Computed properties of Ti4ReSe8 (C2/m)

This crystal was built from Ti4MnSe8 (C2/m; itself a constructed crystal) by replacing Mn by Re.

The geometry is from PBEsol (VASP, 500 eV cutoff) under symmetry constraints. Values from the machine-learned potential PET-OMat-S follow a separate relaxation.

Computing times, on virtual CPUs of a shared Intel Xeon server
Method | k-points | One run
PBEsol (VASP) | 6×6×5 | not given
PET-OMat-S | n/a | under 1 s on 1 CPU
PBEsol+DMFT (w2dynamics) | 6×6×6 | 14 min on 16 CPUs
One run is the wall time to compute the 13-atom cell from scratch, at fixed geometry with those k-points, plus any analysis of its bands, orbitals and charges, which differs between methods. DMFT's k-points and times are for primitive cells, which can have fewer atoms, and one run covers its bands and all the iterations of its loop.

The density of states is a broadened average over interpolated bands, and can be 20% or more from the value at the Fermi level itself.

data_Ti4ReSe8
_symmetry_space_group_name_H-M 'C2/m'
_symmetry_Int_Tables_number 12
_cell_length_a 11.764
_cell_length_b 7.044
_cell_length_c 8.399
_cell_angle_alpha 90
_cell_angle_beta 133.68
_cell_angle_gamma 90
loop_
_atom_site_label
_atom_site_fract_x
_atom_site_fract_y
_atom_site_fract_z
Ti1 0 0.2664 0.5
Ti2 0.2578 0 0.013
Re1 0 0 0
Se1 0.0422 0 0.3342
Se2 0.5514 0 0.3307
Se3 0.2027 0.2535 0.1713

Property | Method and value
Formation energy (eV/atom) | PBEsol gives −0.982, PET-OMat-S gives −0.945
Volume per atom (Å³) | PBEsol gives 19.36, PET-OMat-S gives 20.49
Bulk modulus (GPa) | PET-OMat-S gives 68
Density of states within 0.4 eV of E_F (states/eV per atom) | PBEsol gives 0.63

It has no band gap in PBEsol, and the states at the Fermi level are mainly Ti d and Re d. Dynamical mean-field theory (PBEsol+DMFT in w2dynamics; U = 3.7 eV and J = 0.57 eV on Ti d; a static U of 3 eV on Se p) describes the paramagnet at 600 K. Such results depend on U and J, and some true Mott insulators stay metals. The paramagnet is a Fermi liquid. It has a mass enhancement of 1.1 and no large unscreened d moment.

At 0 K, PET-OMat-S finds no imaginary vibration in a supercell of 52 atoms.